Relaxed point defects in CaGa2O4 (P21/c)

Each is one defect in a periodic cell, named by the atoms that it adds and removes. Nearby atoms may have rearranged, and its site needn't be the most stable one. Unless it was free, the lattice is the bulk crystal's, which may come from another functional.

One interstitial H atom (Ca16Ga32HO64, charge +1), loosely relaxed in r2SCAN:
113
Lattice="7.9671 -8.8066 -0.0108 -7.9671 -8.8066 0.0108 -7.0845 0 -10.54" pbc="T T T"
O -4.948 -13.993 -10.099
O -5.459 -8.183 -10.079
O -4.942 -5.171 -10.107
O -3.25 -10.287 -9.997
O -13.41 -8.127 -9.999
O -6.086 -11.083 -9.841
O -11.206 -10.301 -9.838
O -6.054 -2.234 -9.768
Ga -9.547 -9.613 -9.358
Ga -1.619 -9.637 -9.423
Ca -7.305 -15.778 -9.319
Ga -4.895 -9.787 -9.321
Ga -9.078 -12.665 -9.191
Ga -12.849 -9.732 -9.247
Ca -7.155 -6.895 -9.153
Ga -9.033 -3.849 -9.178
Ga -5.862 -12.747 -9.102
Ga -5.769 -3.909 -9.068
Ca -3.527 -6.755 -8.993
Ca -11.472 -6.741 -8.906
O -7.501 -13.525 -8.765
O -7.436 -4.597 -8.611
O -9.414 -7.998 -8.451
O -1.454 -8.029 -8.491
O -2.276 -13.712 -8.288
O -9.05 -11.033 -8.279
O -1.133 -11.014 -8.287
O -2.292 -4.93 -8.274
O -4.339 -9.346 -7.602
O -12.29 -9.167 -7.549
O -5.436 -6.616 -7.527
O -5.207 -12.394 -7.388
O -5.084 -3.598 -7.351
O -5.948 -15.336 -7.211
O 0.825 -9.15 -7.06
O -7.093 -9.001 -7.146
Ca -3.089 -11.128 -6.906
Ca -3.071 -2.279 -6.867
Ga -0.829 -8.371 -6.763
H 1.086 -6.403 -6.831
Ca 0.598 -11.45 -6.675
Ga -8.751 -8.303 -6.725
Ga -1.775 -14.196 -6.566
Ca -7.393 -11.251 -6.613
Ga -5.478 -8.262 -6.635
Ga 2.39 -8.324 -6.556
Ga -1.693 -5.356 -6.568
Ga -4.928 -5.216 -6.432
Ga -4.939 -13.842 -6.291
O -0.417 -6.648 -6.151
O -3.454 -14.915 -6.123
O -8.546 -6.645 -5.982
O -1.218 -12.604 -5.775
O -3.297 -5.885 -5.845
O -1.125 -3.783 -5.762
O -9.601 -9.583 -5.718
O -1.839 -9.478 -5.711
O -3.802 -12.217 -4.967
O -5.323 -8.052 -4.82
O 2.551 -8.09 -4.766
O -5.838 -5.037 -4.822
O -3.662 -2.965 -4.752
O -5.953 -13.86 -4.744
O 1.444 -10.993 -4.534
O -6.446 -10.899 -4.504
Ga -2.125 -12.42 -4.171
Ga -2.018 -3.573 -4.149
Ga -5.384 -12.268 -3.957
Ga -5.287 -3.445 -4.031
Ga -9.485 -9.339 -3.903
Ga -1.637 -9.304 -3.901
Ca 0.309 -6.319 -3.853
Ca -7.623 -6.239 -3.885
Ca -3.977 -15.336 -3.793
Ga 1.661 -9.345 -3.77
Ga -6.232 -9.234 -3.752
Ca -3.971 -6.436 -3.723
O -0.001 -8.616 -3.392
O -7.905 -8.524 -3.404
O -1.953 -14.017 -3.242
O -1.893 -5.18 -3.212
O -1.794 -10.98 -3.08
O 5.214 -8.305 -3.022
O -1.559 -2.176 -3.027
O -2.755 -8.209 -2.936
O -4.76 -12.616 -2.262
O 2.074 -6.575 -2.276
O -4.765 -3.867 -2.298
O -5.9 -6.562 -2.245
O 2.336 -9.62 -2.054
O -5.61 -9.554 -2.009
O 0.389 -12.977 -1.93
O 0.442 -4.163 -1.918
Ca 4.437 -10.876 -1.583
Ga -1.286 -13.675 -1.522
Ca -3.573 -10.833 -1.455
Ga -1.226 -4.858 -1.493
Ga 2 -13.718 -1.375
Ca 0.053 -10.706 -1.387
Ga 2.034 -4.936 -1.378
Ca 0.119 -1.891 -1.354
Ga 5.753 -7.852 -1.311
Ga 2.498 -7.994 -1.162
Ga -2.196 -7.81 -1.214
Ga -5.459 -7.933 -1.1
O -1.021 -15.35 -0.843
O -0.991 -6.516 -0.738
O 4.143 -7.396 -0.562
O -2.109 -12.417 -0.469
O -1.652 -9.431 -0.474
O 6.376 -9.398 -0.481
O -3.816 -7.387 -0.456
O -2.046 -3.589 -0.45

One interstitial H atom (Ca16Ga32HO64, charge -1), loosely relaxed in r2SCAN:
113
Lattice="7.9671 -8.8066 -0.0108 -7.9671 -8.8066 0.0108 -7.0845 0 -10.54" pbc="T T T"
O -3.174 -9.649 -10.342
O -5.061 -14.02 -10.073
O -13.404 -8.174 -10.057
O -5.399 -8.205 -10.054
O -5.019 -5.219 -10.058
O -11.23 -10.212 -10.019
O -6.215 -10.975 -9.818
O -6.069 -2.273 -9.808
Ga -1.53 -9.578 -9.461
Ga -4.765 -9.894 -9.358
Ga -9.582 -9.642 -9.391
Ga -12.856 -9.777 -9.29
Ca -7.093 -15.56 -9.23
Ca -7.123 -6.929 -9.225
Ga -9.164 -3.893 -9.152
Ga -9.015 -12.678 -9.148
H -4.01 -11.634 -9.056
Ga -5.858 -3.931 -9.058
Ga -5.627 -12.565 -9.017
Ca -11.527 -6.765 -8.978
Ca -3.508 -6.796 -9.045
O -7.378 -13.327 -8.634
O -7.532 -4.619 -8.649
O -9.423 -8.034 -8.461
O -1.384 -7.987 -8.495
O -9.178 -11.039 -8.256
O -1.263 -11.017 -8.343
O -2.221 -5.012 -8.279
O -2.327 -13.808 -8.218
O -12.306 -9.368 -7.567
O -4.274 -9.338 -7.625
O -5.489 -15.483 -7.486
O -5.471 -6.648 -7.529
O -5.174 -3.63 -7.336
O -5.288 -12.45 -7.135
O -7.106 -9.081 -7.067
O 0.842 -9.133 -7.074
Ca -3.185 -11.186 -6.831
Ga -0.801 -8.343 -6.755
Ca -3.111 -2.335 -6.789
Ca -7.409 -11.372 -6.652
Ga -8.763 -8.337 -6.731
Ga -5.471 -8.316 -6.68
Ca 0.498 -11.371 -6.635
Ga 2.441 -8.331 -6.633
Ga -1.817 -14.212 -6.482
Ga -1.746 -5.394 -6.529
Ga -5.036 -5.245 -6.417
Ga -5.106 -14.094 -6.33
O -8.571 -6.678 -5.963
O -0.582 -6.695 -5.966
O -3.385 -5.798 -5.8
O -1.21 -3.785 -5.756
O -3.435 -14.634 -5.726
O -1.256 -12.591 -5.75
O -9.683 -9.558 -5.704
O -1.716 -9.578 -5.734
O -5.279 -8.117 -4.86
O 2.621 -8.092 -4.828
O -5.915 -5.039 -4.793
O -5.946 -13.906 -4.683
O -3.761 -11.706 -4.637
O -3.706 -2.911 -4.639
O -6.581 -10.984 -4.458
O 1.434 -10.969 -4.541
Ga -2.123 -12.382 -4.123
Ga -2.057 -3.586 -4.126
Ga -5.379 -12.283 -3.972
Ga -5.351 -3.452 -3.99
Ga -9.486 -9.342 -3.898
Ga -1.581 -9.349 -3.921
Ga -6.234 -9.292 -3.831
Ga 1.701 -9.3 -3.805
Ca 0.264 -6.326 -3.802
Ca -7.692 -6.243 -3.84
Ca -3.998 -6.472 -3.705
Ca -4.012 -15.312 -3.597
O 0.033 -8.611 -3.399
O -7.886 -8.539 -3.447
O -1.953 -13.982 -3.192
O -1.945 -5.181 -3.18
O -1.619 -10.987 -3.015
O 5.25 -8.333 -2.951
O -2.727 -8.244 -2.987
O -1.536 -2.19 -3.023
O -5.947 -6.568 -2.257
O -4.8 -3.878 -2.266
O -4.828 -12.712 -2.241
O 1.976 -6.68 -2.211
O -5.593 -9.579 -2.083
O 2.39 -9.623 -2.107
O 0.396 -12.937 -1.934
O 0.386 -4.189 -1.827
Ca 4.455 -10.851 -1.673
Ca -3.555 -10.904 -1.562
Ga -1.264 -13.638 -1.485
Ga -1.295 -4.857 -1.45
Ca 0.119 -10.632 -1.398
Ca 0.203 -1.879 -1.426
Ga 1.963 -13.736 -1.346
Ga -2.212 -7.834 -1.251
Ga 5.827 -7.802 -1.254
Ga 1.979 -5.03 -1.346
Ga -5.467 -7.972 -1.153
Ga 2.65 -8.065 -1.091
O -0.91 -15.31 -0.818
O 4.207 -7.055 -0.751
O -1.027 -6.531 -0.749
O -3.838 -7.308 -0.575
O -1.647 -9.423 -0.483
O 6.516 -9.359 -0.491
O -2.141 -12.439 -0.419
O -2.219 -3.644 -0.426
